Relaxed point defects in SnSi2N4 (R-3)

Each is one defect in a periodic cell, named by the atoms that it adds and removes. Nearby atoms may have rearranged, and its site needn't be the most stable one. Unless it was free, the lattice is the bulk crystal's, which may come from another functional.

One interstitial N atom (N49Si24Sn12, charge +1), loosely relaxed in r2SCAN:
85
Lattice="6.9297 4.0009 -6.1394 -6.9297 4.0009 -6.1394 0 8.0018 6.1394" pbc="T T T"
Si -1.291 10.488 -8.489
Si -1.526 5.677 -8.442
Si 2.732 7.903 -8.45
N 0.162 5.445 -8.248
N -2.286 9.117 -8.247
Si 1.482 10.488 -7.211
N -0.201 10.581 -7.16
N -2.102 6.593 -7.112
N 2.232 6.893 -7.132
Si 1.22 5.524 -6.911
Si -2.774 8.164 -6.904
N 2.15 9.401 -6.044
N -4.642 5.356 -5.657
N 4.515 5.371 -5.571
N 0.05 13.378 -5.591
Si -4.089 3.723 -5.357
N -2.369 3.829 -5.355
N 0.401 5.603 -5.37
Si 5.814 6.61 -5.383
N 4.891 8.046 -5.423
N -2.255 8.863 -5.392
Sn -1.156 10.597 -5.366
N -2.437 12.154 -5.394
Si -1.662 13.699 -5.359
Sn -1.649 5.72 -5.346
Sn 3.046 7.313 -5.321
N 2.205 9.279 -4.807
Sn -5.299 6.355 -4.028
N 6.517 6.367 -3.851
N -4.572 8.224 -3.864
Si -2.842 8.308 -3.857
Sn 1.164 13.473 -3.86
N -4.673 3.181 -3.83
N 2.092 3.926 -3.831
Sn 4.087 4.239 -3.833
Si 1.13 5.364 -3.814
N 2.428 11.875 -3.817
N -1.853 14.461 -3.825
N -2.241 6.676 -3.618
Si 1.662 10.38 -3.563
N -0.047 10.589 -3.603
N 2.264 6.667 -3.528
N 0.008 5.339 -2.487
N -2.31 9.292 -2.521
N 4.547 7.826 -2.359
N 1.877 1.538 -2.325
Sn -1.205 2.598 -2.282
N -2.492 4.159 -2.29
N -4.857 5.497 -2.309
Si -1.7 5.694 -2.28
N 2.244 9.395 -2.299
N -6.535 9.645 -2.322
Sn 5.275 9.718 -2.273
Si -1.193 10.61 -2.273
Sn -4.114 11.735 -2.276
N -2.122 12.062 -2.312
N 4.63 12.858 -2.307
Si 2.822 7.725 -2.241
Si 1.691 2.314 -0.826
N 2.45 3.866 -0.768
Sn 1.171 5.434 -0.777
N -4.8 8.022 -0.826
Sn -2.793 8.297 -0.791
Si -5.768 9.457 -0.791
Si 4.052 12.3 -0.785
N -1.89 6.467 -0.745
N 2.292 7.139 -0.718
N -0.453 10.388 -0.727
N 2.333 12.203 -0.74
N -0.028 2.566 -0.576
Sn 1.583 10.332 -0.633
N 4.706 10.698 -0.529
N -4.637 10.755 -0.548
Si -1.52 5.683 0.766
Si 2.79 7.842 0.784
Si -1.296 10.491 0.79
N 0.175 5.5 0.976
N -2.329 9.128 0.987
N 2.121 9.405 1.037
N -2.141 6.576 2.1
N 2.306 6.892 2.115
N -0.199 10.522 2.108
Si 1.257 5.551 2.303
Si -2.79 8.157 2.316
Si 1.496 10.312 2.335

One interstitial N atom (N49Si24Sn12, charge +3), loosely relaxed in r2SCAN:
85
Lattice="6.9297 4.0009 -6.1394 -6.9297 4.0009 -6.1394 0 8.0018 6.1394" pbc="T T T"
Si -1.511 5.669 -8.454
Si 2.814 7.805 -8.401
Si -1.328 10.493 -8.416
N 0.174 5.476 -8.225
N -2.357 9.117 -8.207
N 2.121 9.386 -8.245
N -0.178 10.544 -7.159
N -2.128 6.558 -7.108
N 2.291 6.859 -7.099
Si 1.263 5.496 -6.902
Si 1.514 10.341 -6.949
Si -2.619 8.158 -6.848
N -4.419 7.772 -6.461
N -4.756 5.199 -5.655
N 4.586 5.269 -5.597
N 0.056 13.346 -5.604
Si -4.041 3.621 -5.4
N -2.344 3.784 -5.373
N 0.427 5.593 -5.379
Sn -1.606 5.658 -5.362
Si 5.669 6.61 -5.391
N 4.747 8.054 -5.381
N -2.08 8.849 -5.389
N 1.853 9.588 -5.413
Sn -1.09 10.658 -5.361
N -2.433 12.158 -5.372
Si -1.657 13.707 -5.366
Sn 2.733 7.743 -5.345
N -4.987 7.8 -5.235
N -4.458 8.329 -4.153
Sn 4.12 4.268 -3.861
Sn -5.652 5.558 -3.894
Si -2.636 8.313 -3.882
Si 1.677 10.344 -3.864
N 2.436 11.894 -3.867
Sn 1.138 13.424 -3.851
N -4.739 3.24 -3.829
Si 1.19 5.396 -3.847
N 6.395 6.35 -3.829
N -1.824 14.475 -3.825
N 2.13 3.961 -3.722
N -2.262 6.647 -3.651
N 2.271 6.747 -3.605
N -0.029 10.659 -3.611
N 0.005 5.382 -2.559
N -2.286 9.278 -2.525
N 2.254 9.376 -2.534
N 1.877 1.579 -2.304
Sn -1.177 2.527 -2.312
N -2.442 4.108 -2.321
Si -1.724 5.661 -2.323
Si 2.842 7.752 -2.312
N 4.555 7.832 -2.302
N -6.534 9.615 -2.313
Sn 5.261 9.725 -2.272
Si -1.158 10.622 -2.29
Sn -4.1 11.751 -2.262
N -2.117 12.059 -2.311
N 4.624 12.84 -2.326
N -4.787 7.934 -0.877
Si 1.557 2.206 -0.768
Sn 0.852 5.856 -0.814
N -1.806 6.452 -0.773
Sn -2.802 8.281 -0.791
Si -5.746 9.365 -0.797
Sn 1.634 10.293 -0.794
N -0.41 10.368 -0.761
N 2.348 12.17 -0.759
Si 4.065 12.285 -0.789
N 2.287 7.227 -0.743
N -0.101 2.605 -0.561
N -4.582 10.652 -0.579
N 4.693 10.666 -0.549
Si -1.611 5.661 0.787
Si 2.81 7.907 0.789
Si -1.237 10.457 0.758
N 0.107 5.543 1.004
N -2.286 9.111 0.97
N 2.129 9.46 0.987
N -2.165 6.574 2.106
N 2.265 6.929 2.109
N -0.166 10.54 2.09
Si 1.165 5.659 2.326
Si -2.799 8.158 2.299
Si 1.521 10.354 2.313

One interstitial N atom (N49Si24Sn12, charge -1), loosely relaxed in r2SCAN:
85
Lattice="6.9297 4.0009 -6.1394 -6.9297 4.0009 -6.1394 0 8.0018 6.1394" pbc="T T T"
Si 2.713 7.933 -8.473
Si -1.219 10.552 -8.45
Si -1.477 5.655 -8.424
N 2.018 9.498 -8.358
N 0.205 5.45 -8.253
N -2.031 9.088 -8.25
N -1.973 6.574 -7.071
N 2.232 6.935 -7.135
N -0.167 10.675 -7.11
Si -4.787 6.433 -6.955
Si 1.514 10.377 -6.969
Si 1.245 5.532 -6.897
Si -2.481 8.21 -6.876
N -4.349 5.382 -5.608
N 0.038 13.394 -5.577
N 4.381 5.273 -5.475
N 0.411 5.619 -5.367
N 1.814 9.582 -5.422
N -2.456 12.166 -5.362
Si -3.997 3.693 -5.35
N -2.275 3.737 -5.333
Sn -1.657 5.66 -5.299
Si 5.521 6.564 -5.286
Sn 2.727 7.749 -5.347
N 4.726 8.087 -5.341
N -2.084 8.865 -5.333
Sn -1.119 10.658 -5.331
Si -1.681 13.709 -5.331
Sn -5.378 6.393 -4.092
N 6.46 6.465 -3.853
N -4.545 8.244 -3.895
Si -2.804 8.312 -3.853
Si 1.656 10.321 -3.858
N 2.418 11.862 -3.862
Sn 1.186 13.457 -3.862
N -4.666 3.187 -3.847
N 2.076 3.941 -3.79
Si 1.146 5.399 -3.818
N -1.865 14.449 -3.786
Sn 4.064 4.239 -3.737
N -2.197 6.693 -3.593
N 2.273 6.729 -3.597
N -0.039 10.641 -3.582
N 0.029 5.349 -2.488
N -2.31 9.296 -2.497
N 2.233 9.341 -2.526
N 2.045 1.587 -2.309
Sn -1.296 2.555 -2.304
N -2.508 4.187 -2.334
Si -1.67 5.7 -2.265
Si 2.811 7.696 -2.251
N 4.545 7.821 -2.277
N -6.514 9.645 -2.295
Sn 5.287 9.712 -2.253
Si -1.16 10.594 -2.257
Sn -4.082 11.716 -2.266
N -2.089 12.046 -2.256
N 4.544 12.831 -2.291
N 2.811 3.997 -0.872
N -4.792 7.983 -0.771
Sn -2.802 8.273 -0.777
Si -5.75 9.417 -0.767
Sn 1.633 10.276 -0.786
N 2.301 12.174 -0.766
Sn 1.177 5.226 -0.718
N -1.908 6.443 -0.728
N 2.247 7.12 -0.73
N -0.403 10.315 -0.731
Si 4.015 12.288 -0.734
N -0.435 2.254 -0.503
N -4.613 10.738 -0.53
N 4.67 10.674 -0.52
N 0.688 3.131 -0.284
Si -1.54 5.686 0.799
Si 2.767 7.846 0.759
Si -1.214 10.399 0.799
N 0.151 5.615 1.025
N -2.29 9.079 1.002
N 2.113 9.429 0.978
N -2.162 6.564 2.14
N 2.308 6.914 2.122
N -0.169 10.425 2.156
Si 1.259 5.57 2.314
Si -2.82 8.13 2.331
Si 1.533 10.314 2.339

One interstitial N atom (N49Si24Sn12, charge -3), loosely relaxed in r2SCAN:
85
Lattice="6.9297 4.0009 -6.1394 -6.9297 4.0009 -6.1394 0 8.0018 6.1394" pbc="T T T"
N -1.78 6.505 -9.974
N 2.187 7.205 -9.975
N -0.403 10.291 -9.976
Si -1.542 5.728 -8.435
Si 2.741 7.8 -8.436
Si -1.196 10.475 -8.438
N 0.144 5.46 -8.217
N -2.271 9.148 -8.217
N 2.129 9.395 -8.215
N -2.17 6.649 -7.117
N 2.257 6.795 -7.119
N -0.086 10.556 -7.119
Si 1.257 5.36 -6.89
Si -2.913 8.233 -6.89
Si 1.657 10.409 -6.889
N 4.558 5.209 -5.6
N -4.694 5.449 -5.599
N 0.141 13.342 -5.601
Si -4.144 3.799 -5.356
N 0.415 5.617 -5.36
Sn -1.636 5.803 -5.35
Si 5.71 6.511 -5.357
Sn 2.723 7.68 -5.352
N -2.268 8.834 -5.361
N 1.857 9.549 -5.361
Sn -1.083 10.518 -5.352
Si -1.562 13.691 -5.355
N -2.427 3.933 -5.288
N 4.738 7.932 -5.288
N -2.307 12.138 -5.288
N 2.126 3.959 -3.836
Sn 4.114 4.279 -3.83
Si 1.153 5.373 -3.799
Sn -5.279 6.3 -3.83
N -4.562 8.181 -3.837
Si -2.851 8.316 -3.802
Si 1.699 10.312 -3.8
N 2.438 11.861 -3.834
Sn 1.169 13.424 -3.832
N -2.277 6.654 -3.566
N 2.306 6.701 -3.568
N -0.028 10.646 -3.568
N -0.023 5.312 -2.535
N 2.338 9.323 -2.536
N -2.315 9.364 -2.539
N 1.831 1.636 -2.305
Sn -1.175 2.457 -2.277
N -2.483 4.004 -2.343
Si -1.738 5.552 -2.296
Si 2.99 7.718 -2.296
N 4.703 7.849 -2.345
N -6.426 9.597 -2.302
Sn 5.392 9.754 -2.279
Si -1.25 10.73 -2.296
Sn -4.212 11.79 -2.275
N -2.218 12.15 -2.344
N 4.599 12.769 -2.302
Si 1.632 2.478 -0.775
N 2.316 4.052 -0.768
Sn 0.872 6.063 -0.786
N -4.573 7.967 -0.769
N 0.001 8.001 -0.846
Sn -2.11 8.221 -0.784
Si -5.593 9.348 -0.775
Sn 1.239 9.725 -0.783
N 2.262 11.979 -0.769
Si 3.967 12.172 -0.775
N -2.056 6.161 -0.719
N 2.622 7.139 -0.72
N -0.564 10.703 -0.721
N -0.109 2.538 -0.538
N 4.787 10.635 -0.538
N -4.673 10.826 -0.538
Si -1.576 5.529 0.811
Si 2.931 7.87 0.81
Si -1.35 10.601 0.809
N 0.13 5.386 1.016
N -2.328 9.196 1.017
N 2.202 9.42 1.017
N -2.113 6.566 2.085
N 2.299 6.889 2.086
N -0.187 10.547 2.086
Si 1.28 5.503 2.279
Si -2.803 8.142 2.28
Si 1.523 10.359 2.278

One interstitial N atom (N49Si24Sn12, charge +2, atomic moments summing to 0.8 μB), loosely relaxed in r2SCAN:
85
Lattice="6.9297 4.0009 -6.1394 -6.9297 4.0009 -6.1394 0 8.0018 6.1394" pbc="T T T"
Si -1.516 5.678 -8.451
Si 2.802 7.816 -8.443
Si -1.337 10.476 -8.418
N 2.098 9.394 -8.278
N 0.172 5.489 -8.229
N -2.401 9.117 -8.194
N -0.197 10.519 -7.151
N -2.15 6.556 -7.104
N 2.288 6.885 -7.111
Si 1.5 10.325 -6.955
Si 1.262 5.522 -6.906
Si -2.676 8.145 -6.835
N -4.789 5.129 -5.688
N 4.573 5.279 -5.601
N 0.051 13.355 -5.608
Si -4.044 3.585 -5.39
N -2.344 3.789 -5.384
N 0.418 5.606 -5.383
Si 5.672 6.608 -5.382
Sn 2.771 7.751 -5.356
N 4.778 8.068 -5.383
N -2.13 8.843 -5.38
N 1.844 9.571 -5.422
Sn -1.122 10.643 -5.362
N -2.445 12.165 -5.378
Si -1.662 13.71 -5.368
Sn -1.617 5.667 -5.35
N -4.943 7.625 -5.068
N -4.468 8.394 -4.034
Sn 4.116 4.272 -3.864
Sn -5.539 5.823 -3.941
Si -2.683 8.319 -3.854
Si 1.671 10.332 -3.877
N 2.442 11.874 -3.869
Sn 1.147 13.415 -3.855
N -4.667 3.15 -3.831
Si 1.175 5.422 -3.846
N 6.388 6.318 -3.825
N -1.837 14.478 -3.825
N 2.119 3.981 -3.711
N -2.255 6.653 -3.636
N 2.277 6.756 -3.618
N -0.038 10.654 -3.62
N 0.029 5.394 -2.525
N -2.286 9.288 -2.51
N 2.255 9.375 -2.54
N 1.892 1.592 -2.325
Sn -1.192 2.548 -2.316
N -2.443 4.133 -2.323
Si -1.698 5.687 -2.289
Si 2.829 7.744 -2.301
N 4.549 7.826 -2.304
N -6.536 9.628 -2.324
Sn 5.266 9.716 -2.284
Si -1.16 10.623 -2.288
Sn -4.096 11.758 -2.257
N -2.112 12.065 -2.316
N 4.629 12.845 -2.328
N -4.814 7.923 -0.866
Si 1.562 2.177 -0.78
Sn 1.095 5.557 -0.802
N -1.884 6.458 -0.762
Sn -2.829 8.286 -0.78
Si -5.756 9.363 -0.809
Sn 1.63 10.311 -0.814
N -0.405 10.386 -0.761
N 2.345 12.19 -0.766
Si 4.064 12.29 -0.796
N 2.27 7.205 -0.746
N -0.097 2.593 -0.557
N -4.553 10.616 -0.594
N 4.691 10.67 -0.556
N 2.42 3.795 -0.313
Si -1.561 5.683 0.76
Si 2.785 7.921 0.77
Si -1.238 10.463 0.755
N 0.15 5.516 0.969
N -2.288 9.12 0.971
N 2.146 9.5 0.959
N -2.125 6.584 2.098
N 2.219 7.016 2.116
N -0.168 10.537 2.09
Si 1.193 5.681 2.307
Si -2.79 8.155 2.296
Si 1.522 10.366 2.297

One interstitial N atom (N49Si24Sn12, charge -2, atomic moments summing to 0.6 μB), loosely relaxed in r2SCAN:
85
Lattice="6.9297 4.0009 -6.1394 -6.9297 4.0009 -6.1394 0 8.0018 6.1394" pbc="T T T"
N -1.791 6.501 -9.974
N 2.196 7.198 -9.974
N -0.402 10.302 -9.973
Si -1.545 5.721 -8.439
Si 2.748 7.801 -8.439
Si -1.2 10.478 -8.438
N 0.144 5.463 -8.219
N -2.269 9.145 -8.218
N 2.127 9.394 -8.218
N -2.179 6.639 -7.12
N 2.27 6.793 -7.12
N -0.088 10.569 -7.12
Si 1.251 5.381 -6.892
Si -2.892 8.227 -6.891
Si 1.644 10.393 -6.892
N 4.563 5.216 -5.6
N -4.692 5.441 -5.6
N 0.131 13.344 -5.6
Si -4.141 3.791 -5.354
N 0.41 5.619 -5.366
Sn -1.643 5.789 -5.356
Si 5.717 6.518 -5.354
Sn 2.738 7.683 -5.356
N -2.265 8.836 -5.366
N 1.858 9.546 -5.367
Sn -1.093 10.53 -5.355
Si -1.574 13.692 -5.355
N -2.425 3.917 -5.295
N 4.75 7.941 -5.294
N -2.323 12.143 -5.295
N 2.125 3.959 -3.837
Sn 4.117 4.279 -3.833
Si 1.156 5.381 -3.815
Sn -5.28 6.297 -3.833
N -4.56 8.182 -3.837
Si -2.845 8.31 -3.814
Si 1.693 10.31 -3.814
N 2.439 11.861 -3.836
Sn 1.166 13.426 -3.833
N -2.275 6.651 -3.574
N 2.309 6.704 -3.574
N -0.029 10.647 -3.574
N -0.013 5.353 -2.534
N -2.285 9.337 -2.534
N 2.3 9.311 -2.534
N 1.834 1.632 -2.298
Sn -1.18 2.465 -2.274
N -2.476 4.016 -2.342
Si -1.737 5.565 -2.292
Si 2.979 7.713 -2.292
N 4.69 7.848 -2.34
N -6.432 9.597 -2.298
Sn 5.385 9.746 -2.273
Si -1.239 10.723 -2.293
Sn -4.203 11.792 -2.274
N -2.212 12.138 -2.341
N 4.6 12.773 -2.299
Si 1.632 2.462 -0.77
N 2.323 4.046 -0.767
Sn 0.978 5.891 -0.783
N -4.585 7.967 -0.769
N 0.001 8.001 -0.843
Sn -2.313 8.207 -0.784
Si -5.611 9.358 -0.771
Sn 1.339 9.901 -0.783
N 2.264 11.989 -0.769
Si 3.982 12.183 -0.772
N -2.069 6.176 -0.718
N 2.614 7.119 -0.719
N -0.544 10.704 -0.719
N -0.104 2.555 -0.539
N 4.769 10.633 -0.539
N -4.662 10.814 -0.539
Si -1.577 5.543 0.807
Si 2.918 7.863 0.807
Si -1.338 10.595 0.807
N 0.135 5.429 1.018
N -2.293 9.17 1.017
N 2.162 9.403 1.018
N -2.12 6.558 2.094
N 2.309 6.885 2.094
N -0.187 10.558 2.093
Si 1.284 5.508 2.292
Si -2.799 8.135 2.292
Si 1.518 10.358 2.292

One interstitial Si atom (N48Si25Sn12, charge +4), loosely relaxed in r2SCAN:
85
Lattice="6.9297 4.0009 -6.1394 -6.9297 4.0009 -6.1394 0 8.0018 6.1394" pbc="T T T"
N -1.887 6.47 -9.924
Si -1.258 10.469 -8.46
Si -1.47 5.748 -8.41
Si 2.839 7.876 -8.407
N 0.215 5.517 -8.218
N -2.309 9.13 -8.239
N -2.098 6.627 -7.086
N 2.292 6.957 -7.076
N -0.171 10.54 -7.128
Si 1.298 5.573 -6.897
Si -2.795 8.178 -6.899
Si 1.534 10.389 -6.904
N 4.665 5.32 -5.581
N -4.792 5.385 -5.571
N 0.011 13.379 -5.538
N 0.425 5.564 -5.38
Si 5.713 6.7 -5.415
N -2.364 8.926 -5.379
N 1.921 9.654 -5.374
Si -4.106 3.785 -5.318
N -2.37 3.915 -5.333
Sn -1.606 5.795 -5.338
Sn 2.749 7.789 -5.311
N 4.748 8.147 -5.329
Sn -1.156 10.591 -5.347
N -2.511 12.134 -5.309
Si -1.703 13.685 -5.297
Sn 4.168 4.3 -3.867
Si 1.172 5.383 -3.853
N 6.508 6.48 -3.864
N -0.25 2.529 -3.776
N -4.616 3.21 -3.781
N 2.146 3.964 -3.791
Sn -5.316 6.332 -3.818
N -4.602 8.258 -3.776
Si -2.871 8.38 -3.83
Si 1.694 10.375 -3.834
N 2.463 11.928 -3.803
Sn 1.178 13.514 -3.839
N -2.199 6.769 -3.597
N 2.146 6.787 -3.572
N -0.018 10.584 -3.582
N -0.032 5.118 -2.494
N 2.409 9.441 -2.495
N -2.416 9.459 -2.488
Si -0.825 3.373 -2.283
N -2.348 4.142 -2.277
Si -1.759 5.789 -2.258
Si 2.778 7.706 -2.253
N 4.503 7.736 -2.284
N -2.012 12.118 -2.276
Sn 4.99 9.642 -2.233
Si -1.101 10.655 -2.231
Sn -3.908 11.596 -2.234
N -4.694 5.499 -2.078
Si 1.587 2.324 -0.766
N -0.153 2.769 -0.751
N 2.426 3.83 -0.799
Sn 1.2 5.427 -0.753
N -4.863 8.041 -0.798
Sn -2.86 8.368 -0.756
Sn 1.667 10.407 -0.778
N 2.436 12.274 -0.797
Si 4.165 12.332 -0.763
N -1.85 6.562 -0.734
N 2.178 7.207 -0.716
Si -5.814 9.481 -0.727
N -0.387 10.445 -0.661
N 4.663 10.665 -0.484
N -4.668 10.789 -0.505
Si -1.513 5.726 0.757
Si 2.706 7.917 0.784
Si -1.289 10.578 0.849
N 0.161 5.426 0.97
N -2.281 9.194 1.005
N 2.031 9.482 0.989
N -1.865 6.763 2.146
N 1.977 7.076 2.181
Si 1.186 5.513 2.325
Si -2.806 8.252 2.327
Si 1.538 10.391 2.329
Sn -0.069 8.134 3.256
N -2.049 8.769 3.836
N 1.713 9.393 3.841
N 0.274 5.88 3.862

One interstitial Si atom (N48Si25Sn12, charge +3, atomic moments summing to 0.8 μB), loosely relaxed in r2SCAN:
85
Lattice="6.9297 4.0009 -6.1394 -6.9297 4.0009 -6.1394 0 8.0018 6.1394" pbc="T T T"
N -1.879 6.472 -9.932
Si -1.258 10.483 -8.467
Si -1.493 5.734 -8.41
Si 2.845 7.861 -8.407
N 0.194 5.534 -8.206
N -2.29 9.131 -8.236
N -2.128 6.62 -7.089
N 2.305 6.933 -7.076
N -0.167 10.558 -7.134
Si 1.284 5.564 -6.89
Si -2.792 8.19 -6.895
Si 1.537 10.377 -6.897
N 4.658 5.313 -5.596
N -4.789 5.388 -5.58
N 0.027 13.399 -5.553
N 0.416 5.587 -5.369
Si 5.719 6.681 -5.435
N 4.761 8.125 -5.358
N -2.333 8.911 -5.374
N 1.884 9.624 -5.365
Si -4.115 3.782 -5.325
N -2.381 3.909 -5.324
Sn -1.618 5.789 -5.34
Sn 2.76 7.783 -5.313
Sn -1.158 10.598 -5.349
N -2.478 12.16 -5.349
Si -1.683 13.703 -5.318
Sn 4.185 4.308 -3.87
N 6.504 6.457 -3.876
N -0.232 2.598 -3.776
N -4.623 3.208 -3.784
N 2.163 3.993 -3.809
Si 1.178 5.401 -3.848
Sn -5.316 6.317 -3.815
N -4.588 8.222 -3.789
Si -2.861 8.37 -3.823
Si 1.656 10.36 -3.826
N 2.394 11.924 -3.817
Sn 1.147 13.524 -3.832
N -2.199 6.752 -3.598
N 2.163 6.793 -3.57
N -0.05 10.599 -3.581
N -0.018 5.142 -2.478
N -2.363 9.393 -2.473
N 2.329 9.426 -2.486
Si -0.808 3.403 -2.281
N -2.342 4.146 -2.279
Si -1.753 5.791 -2.253
Si 2.783 7.732 -2.256
N 4.508 7.758 -2.307
N -2.043 12.107 -2.271
Sn 5.113 9.636 -2.228
Si -1.133 10.644 -2.226
Sn -3.971 11.678 -2.236
N -4.705 5.475 -2.071
Si 1.62 2.357 -0.772
N -0.137 2.772 -0.761
N 2.426 3.879 -0.772
N -4.829 8.015 -0.765
Sn 1.644 10.374 -0.763
N 2.396 12.247 -0.77
Si 4.124 12.329 -0.779
Sn 1.192 5.469 -0.724
N -1.847 6.546 -0.725
N 2.207 7.222 -0.715
Sn -2.834 8.364 -0.741
Si -5.788 9.451 -0.742
N -0.41 10.45 -0.65
N 4.669 10.672 -0.507
N -4.648 10.776 -0.514
Si -1.53 5.718 0.779
Si 2.748 7.898 0.8
Si -1.298 10.58 0.866
N 0.159 5.482 1.003
N -2.255 9.164 1.04
N 2.023 9.456 1.013
N -2.019 6.689 2.147
N 2.182 6.965 2.155
Si 1.231 5.519 2.34
Si -2.877 8.218 2.337
Si 1.572 10.414 2.339
Sn -0.189 8.281 3.145
N -2.183 8.814 3.821
N 1.822 9.498 3.84
N 0.324 5.738 3.856

One interstitial Sn atom (N48Si24Sn13, charge +4), loosely relaxed in r2SCAN:
85
Lattice="6.9297 4.0009 -6.1394 -6.9297 4.0009 -6.1394 0 8.0018 6.1394" pbc="T T T"
N -1.898 6.488 -9.919
Si -1.471 5.758 -8.404
Si 2.714 7.936 -8.405
Si -1.264 10.473 -8.406
N 0.212 5.516 -8.216
N -2.312 9.134 -8.22
N 2.081 9.514 -8.218
N -2.091 6.627 -7.073
N 2.272 6.965 -7.073
N -0.203 10.576 -7.075
Si 1.283 5.579 -6.886
Si -2.796 8.177 -6.888
Si 1.492 10.414 -6.889
N -4.664 5.389 -5.545
N 4.634 5.355 -5.543
N 0.014 13.42 -5.543
N 0.412 5.564 -5.377
N -2.371 8.938 -5.379
N 1.941 9.667 -5.381
Si -4.061 3.761 -5.298
N -2.313 3.861 -5.309
Sn -1.622 5.776 -5.32
Si 5.738 6.695 -5.298
Sn 2.772 7.798 -5.321
N 4.777 8.158 -5.307
Sn -1.17 10.594 -5.322
N -2.486 12.15 -5.311
Si -1.697 13.712 -5.298
N -4.635 3.2 -3.78
N 2.111 3.98 -3.782
Sn 4.129 4.312 -3.84
Si 1.143 5.417 -3.838
Sn -5.315 6.346 -3.839
N 6.513 6.482 -3.781
N -4.594 8.26 -3.786
Si -2.865 8.382 -3.839
Si 1.706 10.372 -3.84
N 2.465 11.929 -3.782
Sn 1.165 13.51 -3.838
N -2.2 6.79 -3.595
N 2.186 6.792 -3.596
N -0.005 10.592 -3.596
N -0.022 5.25 -2.504
N 2.43 9.446 -2.506
N -2.423 9.469 -2.505
N -2.532 4.295 -2.276
Si -1.709 5.811 -2.263
Si 2.784 7.704 -2.261
N 4.509 7.749 -2.273
Si -1.097 10.649 -2.262
N -2.001 12.12 -2.275
Sn -1.148 2.903 -2.226
Sn 5.024 9.643 -2.228
Sn -3.9 11.621 -2.226
N 2.436 3.827 -0.796
Sn 1.182 5.409 -0.792
N -4.889 8.057 -0.798
Sn -2.892 8.352 -0.795
Sn 1.694 10.406 -0.793
N 2.434 12.285 -0.793
Si 1.636 2.302 -0.728
N -1.85 6.581 -0.727
N 2.19 7.197 -0.725
Si -5.811 9.511 -0.729
N -0.361 10.39 -0.725
Si 4.156 12.353 -0.725
N -0.062 2.67 -0.502
N 4.691 10.701 -0.503
N -4.648 10.801 -0.503
Si -1.5 5.746 0.752
Si 2.741 7.918 0.752
Si -1.259 10.505 0.754
N 0.174 5.47 0.963
N -2.337 9.193 0.961
N 2.145 9.507 0.964
N -1.835 6.811 2.166
N 1.986 7.096 2.167
N -0.173 10.265 2.168
Si 1.208 5.508 2.306
Si -2.819 8.279 2.305
Si 1.59 10.381 2.307
Sn -0.009 8.052 3.037
N 0.299 5.891 3.841
N -2.034 8.87 3.844
N 1.712 9.402 3.842

One interstitial Sn atom (N48Si24Sn13, charge +2), relaxed in r2SCAN:
85
Lattice="6.9297 4.0009 -6.1394 -6.9297 4.0009 -6.1394 0 8.0018 6.1394" pbc="T T T"
Si -1.516 5.68 -8.44
Si 2.77 7.844 -8.44
Si -1.248 10.473 -8.439
N 0.172 5.416 -8.231
N -2.32 9.143 -8.23
N 2.154 9.438 -8.23
N -2.07 6.6 -7.107
N 2.25 6.905 -7.107
N -0.174 10.494 -7.107
Si 1.253 5.526 -6.9
Si -2.767 8.152 -6.899
Si 1.518 10.32 -6.899
N -4.661 5.344 -5.582
N 4.633 5.29 -5.58
N 0.034 13.362 -5.581
Si -4.077 3.705 -5.355
N -2.35 3.804 -5.384
N 0.413 5.597 -5.371
Sn -1.639 5.688 -5.362
Si 5.762 6.616 -5.356
Sn 2.822 7.735 -5.362
N 4.811 8.061 -5.385
N -2.284 8.844 -5.371
N 1.875 9.557 -5.369
Sn -1.179 10.575 -5.361
N -2.456 12.134 -5.387
Si -1.678 13.678 -5.357
Sn 4.163 4.259 -3.851
Si 1.194 5.335 -3.86
Sn -5.316 6.264 -3.852
Si -2.901 8.299 -3.86
Si 1.712 10.365 -3.858
Sn 1.159 13.472 -3.852
N -4.659 3.172 -3.82
N 2.161 3.931 -3.818
N 6.513 6.378 -3.82
N -4.601 8.163 -3.818
N 2.447 11.904 -3.816
N -1.848 14.447 -3.821
N -2.172 6.682 -3.599
N 2.232 6.773 -3.6
N -0.052 10.544 -3.599
Sn 0.001 7.994 -2.66
N 0.051 5.381 -2.507
N -2.293 9.267 -2.507
N 2.244 9.351 -2.507
N 1.845 1.538 -2.31
Sn -1.146 2.531 -2.28
N -2.451 4.089 -2.306
Si -1.715 5.616 -2.267
Si 2.925 7.704 -2.267
N 4.615 7.83 -2.306
N -6.514 9.632 -2.306
Sn 5.313 9.737 -2.279
Si -1.205 10.677 -2.268
Sn -4.159 11.728 -2.279
N -2.158 12.079 -2.305
N 4.676 12.825 -2.307
Si 1.678 2.299 -0.772
N -1.846 6.47 -0.767
N 2.25 7.161 -0.769
Si -5.77 9.397 -0.77
N -0.397 10.366 -0.768
Si 4.1 12.301 -0.769
N 2.471 3.832 -0.747
Sn 1.196 5.368 -0.749
N -4.841 7.943 -0.747
Sn -2.874 8.28 -0.75
Sn 1.682 10.35 -0.749
N 2.377 12.222 -0.748
N -0.031 2.649 -0.543
N 4.654 10.647 -0.542
N -4.615 10.704 -0.541
Si -1.517 5.678 0.774
Si 2.772 7.842 0.772
Si -1.248 10.477 0.772
N 0.175 5.478 0.984
N -2.267 9.111 0.983
N 2.1 9.408 0.982
N -2.138 6.573 2.098
N 2.307 6.86 2.098
N -0.163 10.565 2.096
Si 1.253 5.517 2.316
Si -2.773 8.158 2.315
Si 1.527 10.324 2.314
